Relaxed point defects in TeSb2Sr4 (I-42d)

Each is one defect in a periodic cell, named by the atoms that it adds and removes. Nearby atoms may have rearranged, and its site needn't be the most stable one. Unless it was free, the lattice is the bulk crystal's, which may come from another functional.

One Te vacancy (Sb24Sr48Te11), relaxed in r2SCAN+rVV10:
83
Lattice="9.9504 0 0 0 -9.9504 0 0 0 -29.7973" pbc="T T T"
Sr 3.174 -9.241 -29.238
Sr 6.777 -0.709 -29.238
Sb 6.294 -7.467 -28.556
Sb 3.656 -2.483 -28.556
Sr 3.219 -5.719 -27.896
Sr 6.732 -4.232 -27.896
Te 0 -4.975 -27.304
Sr 9.208 -8.19 -26.698
Sr 0.742 -1.76 -26.698
Sb 2.481 -8.652 -26.078
Sb 7.469 -1.299 -26.078
Sr 5.702 -8.198 -25.41
Sr 4.248 -1.752 -25.41
Te 4.975 -4.975 -24.84
Sr 1.756 -5.708 -24.25
Sr 8.194 -4.242 -24.25
Sb 8.642 -7.461 -23.572
Sb 1.308 -2.489 -23.572
Sr 1.754 -9.214 -22.923
Sr 8.196 -0.736 -22.923
Te 4.975 0 -22.352
Sr 5.709 -6.731 -21.766
Sr 4.242 -3.22 -21.766
Sb 2.488 -6.28 -21.103
Sb 7.462 -3.67 -21.103
Sr 9.216 -6.727 -20.435
Sr 0.734 -3.223 -20.435
Te 0 0 -19.862
Sr 3.22 -9.216 -19.283
Sr 6.73 -0.734 -19.283
Sb 6.279 -7.463 -18.621
Sb 3.671 -2.487 -18.621
Sr 3.223 -5.71 -17.959
Sr 6.728 -4.24 -17.959
Te 0 -4.975 -17.38
Sr 9.216 -8.197 -16.801
Sr 0.735 -1.753 -16.801
Sb 2.487 -8.645 -16.139
Sb 7.463 -1.305 -16.139
Sr 5.709 -8.197 -15.477
Sr 4.241 -1.754 -15.477
Te 4.975 -4.975 -14.899
Sr 1.754 -5.709 -14.321
Sr 8.197 -4.241 -14.321
Sb 8.645 -7.463 -13.658
Sb 1.305 -2.487 -13.658
Sr 1.753 -9.216 -12.996
Sr 8.197 -0.735 -12.996
Te 4.975 0 -12.418
Sr 5.71 -6.728 -11.838
Sr 4.24 -3.223 -11.838
Sb 2.487 -6.279 -11.177
Sb 7.463 -3.671 -11.177
Sr 9.216 -6.73 -10.514
Sr 0.734 -3.22 -10.514
Te 0 0 -9.936
Sr 3.223 -9.216 -9.363
Sr 6.727 -0.734 -9.363
Sb 6.28 -7.462 -8.694
Sb 3.67 -2.488 -8.694
Sr 3.22 -5.709 -8.032
Sr 6.731 -4.242 -8.032
Te 0 -4.975 -7.446
Sr 9.214 -8.196 -6.875
Sr 0.736 -1.754 -6.875
Sb 2.489 -8.642 -6.225
Sb 7.461 -1.308 -6.225
Sr 5.708 -8.194 -5.547
Sr 4.242 -1.756 -5.547
Te 4.975 -4.975 -4.958
Sr 1.752 -5.702 -4.388
Sr 8.198 -4.248 -4.388
Sb 8.652 -7.469 -3.719
Sb 1.299 -2.481 -3.719
Sr 1.76 -9.208 -3.1
Sr 8.19 -0.742 -3.1
Te 4.975 0 -2.494
Sr 5.719 -6.732 -1.902
Sr 4.232 -3.219 -1.902
Sb 2.483 -6.294 -1.241
Sb 7.467 -3.656 -1.241
Sr 9.241 -6.777 -0.56
Sr 0.709 -3.174 -0.56
